Relaxed point defects in Sr2Pd12Ga7 (P-6)

Each is one defect in a periodic cell, named by the atoms that it adds and removes. Nearby atoms may have rearranged, and its site needn't be the most stable one. Unless it was free, the lattice is the bulk crystal's, which may come from another functional.

One Ga vacancy (Ga20Pd36Sr6), relaxed in r2SCAN:
62
Lattice="-10.1058 0 0 5.0529 -8.7519 0 0 0 12.1031" pbc="T T T"
Pd -1.793 -6.946 0
Pd 1.859 -6.831 0
Pd -5.762 -5.301 0
Ga -3.129 -4.879 0
Pd -0.067 -3.726 0
Ga -7.714 -3.602 0
Pd -2.634 -2.339 0
Pd -6.763 -1.112 0
Ga -4.316 -0.271 0
Sr 0 0 0
Ga -2.418 -8.46 1.966
Ga 3.483 -6.616 1.966
Pd -4.01 -6.351 1.967
Sr -5.053 -2.917 1.988
Ga -1.064 -2.428 1.966
Pd -8.548 -2.104 1.967
Pd -2.601 -0.297 1.967
Pd -0.042 -7.619 2.114
Pd 1.566 -4.978 2.114
Pd -1.525 -4.906 2.114
Pd 2.117 -7.098 4.044
Pd -2.152 -7.036 4.044
Pd -5.775 -5.318 4
Ga -3.262 -4.825 4.034
Ga -7.6 -3.514 4.034
Pd 0.035 -3.37 4.044
Pd -2.613 -2.343 4
Pd -6.771 -1.092 4
Ga -4.296 -0.413 4.034
Sr 0 0 3.999
Ga 0 -5.835 4.074
Ga -2.46 -8.537 6.052
Pd -0.101 -7.633 6.052
Ga 3.57 -6.614 6.052
Pd -4.015 -6.328 6.052
Pd 1.608 -5.023 6.052
Pd -1.507 -4.848 6.052
Sr -5.053 -2.917 6.052
Ga -1.11 -2.353 6.052
Pd -8.525 -2.11 6.052
Pd -2.618 -0.314 6.052
Ga 0 -5.835 8.029
Pd 2.117 -7.098 8.059
Pd -2.152 -7.036 8.059
Pd -5.775 -5.318 8.104
Ga -3.262 -4.825 8.069
Ga -7.6 -3.514 8.069
Pd 0.035 -3.37 8.059
Pd -2.613 -2.343 8.104
Pd -6.771 -1.092 8.104
Ga -4.296 -0.413 8.069
Sr 0 0 8.104
Pd -0.042 -7.619 9.989
Pd 1.566 -4.978 9.989
Pd -1.525 -4.906 9.989
Ga -2.418 -8.46 10.137
Ga 3.483 -6.616 10.137
Pd -4.01 -6.351 10.136
Sr -5.053 -2.917 10.115
Ga -1.064 -2.428 10.137
Pd -8.548 -2.104 10.136
Pd -2.601 -0.297 10.136
